Relaxed structures: ZnS/AlP on Al0.3125Ga0.6875P(110)

Each layer is strained to the substrate's lattice, and an alloy is one quasirandom cell.

Bulk ZnS, strained in its (110) plane (ZnS), relaxed in r2SCAN+rVV10:
{"group": "Imm2", "cell": {"a": 3.76, "b": 3.849, "c": 5.444}, "sites": [["S", "2b", 0, 0.5, 0.4979], ["Zn", "2a", 0, 0, 0.2521]]}

Bulk AlP, strained in its (110) plane (AlP), relaxed in r2SCAN+rVV10:
{"group": "Imm2", "cell": {"a": 3.849, "b": 3.872, "c": 5.444}, "sites": [["Al", "2a", 0, 0, 0.0004], ["P", "2b", 0, 0.5, 0.2496]]}

A superlattice of the two layers (8 Al, 8 P, 8 S and 8 Zn atoms), relaxed in r2SCAN:
32
Lattice="3.8495 0 0 0 5.444 0 0 0 30.5281" pbc="T T T"
S 1.925 4.032 0.924
Zn 0 5.441 0.854
S 0 1.279 2.822
Zn 1.925 2.614 2.807
S 1.925 4.003 4.686
Zn 0 5.345 4.7
S 0 1.283 6.584
Zn 1.925 2.625 6.575
S 1.925 4.005 8.458
Zn 0 5.347 8.467
Zn 1.925 2.623 10.343
S 0 1.281 10.356
S 1.925 4.001 12.22
Zn 0 5.336 12.234
S 0 1.31 14.117
Zn 1.925 2.719 14.188
Al 0 0.033 16.047
P 1.925 4.143 16.02
P 0 1.444 17.938
Al 1.925 2.813 17.957
Al 0 0.085 19.877
P 1.925 4.164 19.893
P 0 1.442 21.812
Al 1.925 2.807 21.825
Al 0 0.085 23.745
P 1.925 4.164 23.758
P 0 1.442 25.677
Al 1.925 2.807 25.693
Al 0 0.091 27.613
P 1.925 4.166 27.632
Al 1.925 2.755 29.523
P 0 1.421 29.55
